Relaxed point defects in BeCdSi2As4 (I-4)

Each is one defect in a periodic cell, named by the atoms that it adds and removes. Nearby atoms may have rearranged, and its site needn't be the most stable one. Unless it was free, the lattice is the bulk crystal's, which may come from another functional.

Cd in place of one Si atom (As24Be6Cd7Si11, charge -2), relaxed in r2SCAN:
48
Lattice="2.7971 -8.3914 -5.4631 2.7971 8.3914 -5.4631 8.3914 -2.7971 5.4631" pbc="T T T"
Be 5.586 0.001 -10.884
Cd 5.553 -2.794 -8.243
As 3.898 -1.484 -6.816
As 7.304 1.466 -6.795
As 7.097 -4.205 -6.711
As 9.63 -1.353 -6.715
As 4.089 4.27 -6.709
Si 5.59 -5.577 -5.479
Cd 5.582 -0.004 -5.504
Be 8.368 -2.833 -5.424
Si 11.161 -0.055 -5.447
Be 2.783 2.864 -5.417
As 6.973 -7.132 -4.291
As 9.818 -4.077 -4.267
As 4.27 -4.05 -4.229
As 12.489 -1.567 -4.163
As 9.869 1.496 -4.174
As 6.92 4.054 -4.209
As 4.299 7.148 -4.189
As 7.03 -1.662 -4.115
As 4.137 1.681 -4.143
Si 5.658 -8.315 -2.736
Cd 2.834 -5.608 -2.74
Cd 8.383 -5.604 -2.748
Si 5.669 -2.853 -2.717
Si 11.128 -2.876 -2.726
Cd 8.399 -0.058 -2.701
Cd 2.814 0.026 -2.728
Si 5.511 2.846 -2.733
Si 11.204 2.789 -2.714
Cd 8.383 5.589 -2.731
As 4.365 -1.481 -1.291
As 6.847 1.493 -1.322
As 9.867 -7.107 -1.246
As 6.912 -4.153 -1.194
As 9.979 -1.457 -1.218
As 1.242 1.456 -1.232
As 9.928 4.126 -1.247
Be 5.632 0.008 -0.055
Be 5.67 -5.585 0.018
Be 11.13 -5.634 -0.037
Si 2.827 -2.776 0.002
Si 8.434 -2.78 0.001
Si 8.352 2.797 -0.027
As 7.062 -1.274 1.244
As 9.665 1.268 1.214
As 9.731 -4.332 1.271
Si 8.379 -0.005 2.74

Cd in place of one Si atom (As24Be6Cd7Si11, charge -1, atomic moments summing to 0.6 μB), relaxed in r2SCAN:
48
Lattice="2.7971 -8.3914 -5.4631 2.7971 8.3914 -5.4631 8.3914 -2.7971 5.4631" pbc="T T T"
Be 5.593 0.001 -10.897
Cd 5.554 -2.761 -8.224
As 3.863 -1.46 -6.773
As 7.323 1.456 -6.792
As 7.089 -4.197 -6.716
As 9.625 -1.349 -6.722
As 4.085 4.266 -6.708
Si 5.598 -5.583 -5.484
Si 11.162 -0.056 -5.457
Cd 5.606 -0.001 -5.513
Be 8.37 -2.825 -5.446
As 6.983 -7.13 -4.297
As 9.799 -4.087 -4.278
As 4.275 -4.067 -4.223
As 12.5 -1.564 -4.176
As 9.873 1.493 -4.176
As 6.917 4.058 -4.214
As 4.293 7.154 -4.194
As 7.053 -1.669 -4.085
As 4.128 1.668 -4.138
Si 5.665 -8.318 -2.761
Si 11.125 -2.877 -2.773
Cd 2.822 -5.613 -2.728
Cd 8.383 -5.611 -2.745
Si 5.656 -2.859 -2.707
Cd 2.815 0.014 -2.712
Cd 8.41 -0.032 -2.688
Si 11.198 2.794 -2.714
Si 5.512 2.855 -2.742
As 4.364 -1.484 -1.275
As 6.839 1.493 -1.316
As 9.867 -7.109 -1.248
As 6.917 -4.162 -1.195
As 9.995 -1.486 -1.215
As 1.247 1.459 -1.235
As 9.924 4.135 -1.247
Be 5.636 0.003 -0.052
Be 11.112 -5.654 -0.023
Be 5.666 -5.579 0.019
Si 2.818 -2.779 0.003
Si 8.428 -2.793 0.004
Be 11.171 0.076 0.029
Si 8.351 2.803 -0.04
As 7.069 -1.274 1.24
As 9.664 1.292 1.234
As 9.733 -4.336 1.28
Cd 5.588 -2.799 2.725
Si 8.381 -0.007 2.74

Si in place of one Be atom (As24Be5Cd6Si13, charge +2), relaxed in r2SCAN:
48
Lattice="2.7971 -8.3914 -5.4631 2.7971 8.3914 -5.4631 8.3914 -2.7971 5.4631" pbc="T T T"
Cd 5.531 -2.85 -8.151
As 7.131 -4.261 -6.716
As 4.069 -1.34 -6.698
As 9.64 -1.339 -6.718
As 7.124 1.348 -6.682
As 4.048 4.258 -6.715
Be 2.804 -2.805 -5.465
Be 2.799 2.782 -5.46
Si 5.621 -5.571 -5.42
Be 8.372 -2.788 -5.445
Si 5.591 0.001 -5.45
As 6.929 -7.135 -4.217
As 4.263 -4.056 -4.215
As 9.854 -4.055 -4.218
As 6.914 -1.532 -4.208
As 4.267 1.542 -4.214
As 9.856 1.523 -4.21
As 6.911 4.059 -4.214
As 12.489 -1.467 -4.14
As 4.286 7.062 -4.129
Cd 2.847 -0.073 -2.803
Si 5.605 -8.333 -2.692
Cd 2.855 -5.557 -2.69
Cd 8.39 -5.594 -2.741
Si 5.605 -2.804 -2.726
Si 11.175 -2.843 -2.696
Cd 8.391 -0.017 -2.743
Si 5.591 2.796 -2.721
As 9.934 -7.058 -1.269
As 6.863 -4.142 -1.262
As 4.343 -1.464 -1.258
As 9.932 -1.458 -1.265
As 1.341 1.478 -1.345
As 6.868 1.458 -1.271
As 9.853 4.104 -1.343
Si 8.367 -8.357 -0.056
Si 2.82 -2.82 -0.05
Be 5.607 -5.577 0.015
Si 8.396 -2.804 -0.037
Si 0.002 -0.002 -0.004
Be 5.601 0.004 -0.007
Si 8.353 2.773 0.035
As 9.723 -4.334 1.212
As 7.064 -1.279 1.209
As 9.719 1.249 1.24
Si 8.439 -5.609 2.695
Cd 5.546 -2.735 2.664
Si 8.346 0 2.697

Si in place of one Be atom (As24Be5Cd6Si13, charge +1, atomic moments summing to 0.4 μB), relaxed in r2SCAN:
48
Lattice="2.7971 -8.3914 -5.4631 2.7971 8.3914 -5.4631 8.3914 -2.7971 5.4631" pbc="T T T"
Si 5.611 0.005 -10.811
Cd 5.559 -2.821 -8.181
As 7.139 -4.257 -6.733
As 4.068 -1.327 -6.721
As 9.634 -1.312 -6.719
As 7.121 1.345 -6.725
As 4.061 4.251 -6.716
Be 2.808 -2.799 -5.474
Be 8.382 -2.781 -5.46
Si 5.597 0.01 -5.469
Be 2.804 2.791 -5.451
Si 5.618 -5.575 -5.445
As 6.917 -7.141 -4.223
As 4.269 -4.06 -4.225
As 9.852 -4.051 -4.218
As 6.924 -1.525 -4.221
As 12.409 -1.413 -4.2
As 4.266 1.53 -4.205
As 9.787 1.596 -4.194
As 6.99 3.994 -4.207
As 4.363 6.986 -4.199
Cd 8.396 -5.609 -2.752
Cd 2.837 -0.081 -2.773
Si 5.585 -8.374 -2.726
Cd 2.815 -5.58 -2.736
Si 5.613 -2.8 -2.741
Si 11.175 -2.805 -2.715
Cd 8.388 -0.011 -2.735
Si 5.614 2.783 -2.725
As 6.87 -4.141 -1.28
As 4.354 -1.491 -1.257
As 9.929 -1.457 -1.254
As 1.314 1.468 -1.327
As 9.887 4.136 -1.305
As 9.915 -7.057 -1.247
As 6.865 1.454 -1.246
Si 8.291 -8.295 -0.007
Be 5.61 -5.584 -0.016
Si 2.889 -2.898 -0.019
Si 8.388 -2.802 -0.029
Be 5.595 -0.007 0
Si 8.369 2.788 0.033
As 9.719 -4.34 1.217
As 7.055 -1.279 1.225
As 9.712 1.251 1.256
Si 8.423 -5.595 2.718
Cd 5.547 -2.742 2.698
Si 8.337 0.002 2.722

Si in place of one Cd atom (As24Be6Cd5Si13, charge +2), relaxed in r2SCAN:
48
Lattice="2.7971 -8.3914 -5.4631 2.7971 8.3914 -5.4631 8.3914 -2.7971 5.4631" pbc="T T T"
Cd 5.598 -2.807 -8.201
As 7.024 1.408 -6.829
As 4.157 4.16 -6.84
As 7.101 -4.251 -6.686
As 4.052 -1.381 -6.7
As 9.637 -1.301 -6.697
Si 5.589 -5.648 -5.466
Be 8.383 -2.787 -5.455
Si 5.512 0.001 -5.464
Be 2.809 2.754 -5.482
As 9.94 -3.998 -4.26
As 6.854 -1.562 -4.25
As 6.967 -7.105 -4.217
As 4.239 1.531 -4.193
As 9.808 1.518 -4.242
As 6.92 4.056 -4.178
As 4.28 7.083 -4.233
As 4.172 -4.159 -4.114
As 12.61 -1.449 -4.118
Si 5.612 -8.376 -2.791
Si 2.8 -5.606 -2.751
Cd 8.439 -5.522 -2.779
Cd 8.345 -0.04 -2.761
Si 5.564 -2.795 -2.676
Si 11.205 -2.795 -2.666
Cd 2.782 -0.028 -2.737
Si 5.572 2.79 -2.7
Cd 8.407 5.59 -2.708
As 9.936 -7.037 -1.301
As 6.875 -4.127 -1.268
As 9.903 -1.454 -1.263
As 1.267 1.454 -1.268
As 6.873 1.464 -1.259
As 4.338 -1.431 -1.238
As 9.98 4.102 -1.238
Si 8.398 -8.323 -0.026
Be 11.134 -5.624 0.022
Be 5.568 -5.543 -0.022
Si 2.862 -2.814 -0.015
Si 8.378 -2.784 0.001
Be 0.065 0.007 0.018
Be 5.633 0.012 0.014
Si 8.417 2.788 -0.019
As 9.711 -4.327 1.23
As 9.753 1.265 1.224
As 7.062 -1.267 1.266
Si 8.388 -5.607 2.669
Si 8.42 -0.001 2.715

Si in place of one Cd atom (As24Be6Cd5Si13, charge +1, atomic moments summing to 0.4 μB), loosely relaxed in r2SCAN:
48
Lattice="2.7971 -8.3914 -5.4631 2.7971 8.3914 -5.4631 8.3914 -2.7971 5.4631" pbc="T T T"
Cd 5.601 -2.801 -8.196
Si 5.607 2.805 -8.12
As 7.095 1.343 -6.869
As 4.074 4.217 -6.871
As 7.104 -4.26 -6.684
As 4.052 -1.374 -6.69
As 9.683 -1.34 -6.683
Si 5.574 -5.649 -5.452
Si 5.551 0.004 -5.486
Be 2.855 -8.355 -5.428
Be 8.392 -2.796 -5.449
As 6.858 -1.57 -4.25
As 9.808 1.528 -4.253
As 6.96 -7.131 -4.219
As 9.932 -4.001 -4.235
As 4.253 1.538 -4.219
As 6.922 4.05 -4.22
As 4.279 7.094 -4.24
As 4.156 -4.173 -4.109
As 12.644 -1.425 -4.089
Si 5.651 -8.437 -2.767
Cd 8.426 -5.54 -2.773
Cd 2.79 -0.028 -2.761
Cd 8.348 -0.033 -2.768
Si 5.552 -2.804 -2.683
Si 11.217 -2.78 -2.665
Si 5.585 2.797 -2.712
As 9.934 -7.041 -1.293
As 6.863 -4.134 -1.269
As 9.906 -1.446 -1.263
As 1.274 1.445 -1.276
As 6.877 1.469 -1.26
As 4.329 -1.439 -1.24
As 9.945 4.169 -1.238
Si 8.426 -8.347 0.002
Be 5.562 -5.57 -0.04
Be 11.134 -5.633 0.037
Si 2.825 -2.825 -0.035
Si 8.377 -2.787 -0.006
Be 5.633 0.01 0.009
Be 11.2 -0.02 -0.025
Si 8.419 2.808 -0.019
As 9.692 -4.34 1.231
As 9.751 1.267 1.226
As 7.068 -1.259 1.254
Si 8.326 -5.564 2.692
Cd 5.599 -2.797 2.73
Si 8.419 0.003 2.721

As in place of one Si atom (As49Be12Cd12Si23, charge +1), relaxed in r2SCAN:
96
Lattice="-8.3914 -8.3914 -5.4631 8.3914 -8.3914 -5.4631 5.5943 -5.5943 10.9261" pbc="T T T"
Cd 0.006 -13.982 -8.208
As 1.528 -15.461 -6.738
As -1.53 -12.515 -6.736
As 4.052 -12.515 -6.711
Be 2.813 -14.027 -5.489
Be -2.813 -13.947 -5.486
Si -0.021 -11.166 -5.493
Si 5.595 -11.191 -5.465
Be -2.801 -8.389 -5.46
As -1.383 -15.294 -4.265
As 1.39 -12.676 -4.263
As 4.277 -15.252 -4.211
As 6.924 -12.719 -4.207
As -6.926 -9.657 -4.207
As 4.269 -9.651 -4.21
As -1.326 -9.649 -4.205
As -4.257 -7.121 -4.203
As 1.339 -7.123 -4.205
As 6.926 -7.124 -4.209
Cd 2.82 -16.793 -2.755
Cd -2.816 -11.169 -2.756
As -0.002 -13.983 -2.732
Si 5.603 -13.989 -2.732
Cd 2.815 -11.163 -2.709
Cd 8.399 -11.195 -2.734
Si -5.587 -8.398 -2.744
Si 0.005 -8.383 -2.73
Si 5.597 -8.387 -2.737
Cd -2.798 -5.591 -2.722
Cd 2.802 -5.585 -2.73
As 4.329 -18.252 -1.257
As 6.859 -15.324 -1.255
As 4.33 -12.656 -1.26
As -4.334 -9.725 -1.253
As 1.267 -9.714 -1.251
As 6.854 -9.729 -1.261
As -1.268 -7.062 -1.253
As 4.333 -7.061 -1.252
As 1.31 -15.372 -1.197
As -1.319 -12.6 -1.196
As 1.268 -4.135 -1.249
Be 5.599 -16.788 -0.003
Si 2.822 -13.967 0.024
Si 8.391 -13.992 -0.005
Be 0.041 -11.172 0.027
Be 5.594 -11.19 0
Si -2.794 -8.401 -0.008
Si 2.801 -8.39 0.006
Si 8.413 -8.42 -0.031
Be 0 -5.595 0.003
Si 2.792 -2.795 -0.003
Be 0 -0.001 0.001
As 1.471 -18.04 1.248
As 7.064 -12.452 1.248
As 7.068 -18.046 1.252
As 4.141 -15.518 1.258
As 9.726 -15.516 1.255
As 1.476 -12.453 1.273
As -4.131 -12.45 1.261
As -1.465 -9.929 1.254
As 4.13 -9.926 1.257
As 9.724 -9.926 1.26
As 1.468 -6.859 1.256
As 4.121 -4.327 1.257
Si 2.792 -16.773 2.725
Si 8.392 -16.782 2.725
Cd 0.003 -13.982 2.745
Cd 5.599 -13.968 2.734
Cd 11.186 -13.988 2.739
Si -2.792 -11.194 2.734
Si 2.805 -11.185 2.744
Si 8.388 -11.193 2.73
Cd 0.004 -8.391 2.731
Si 2.793 -5.595 2.733
Cd 5.582 -8.408 2.757
As 1.531 -15.454 4.212
As 7.129 -15.448 4.204
As -1.533 -12.521 4.213
As 4.063 -12.523 4.216
As 9.656 -12.517 4.208
As 1.526 -9.858 4.209
As 7.12 -9.866 4.21
As 4.056 -6.929 4.209
As 1.53 -4.266 4.211
Be 8.394 -13.981 5.463
Si 0.002 -11.194 5.461
Si 5.588 -11.193 5.47
Si 11.189 -11.192 5.457
Be 2.793 -8.397 5.466
Be 8.351 -8.408 5.488
Si 5.568 -5.621 5.491
Be 2.796 -2.8 5.463
As 4.263 -9.653 6.725
As 6.921 -7.125 6.741
Si 5.589 -8.402 8.208
As 4.325 -7.062 9.674
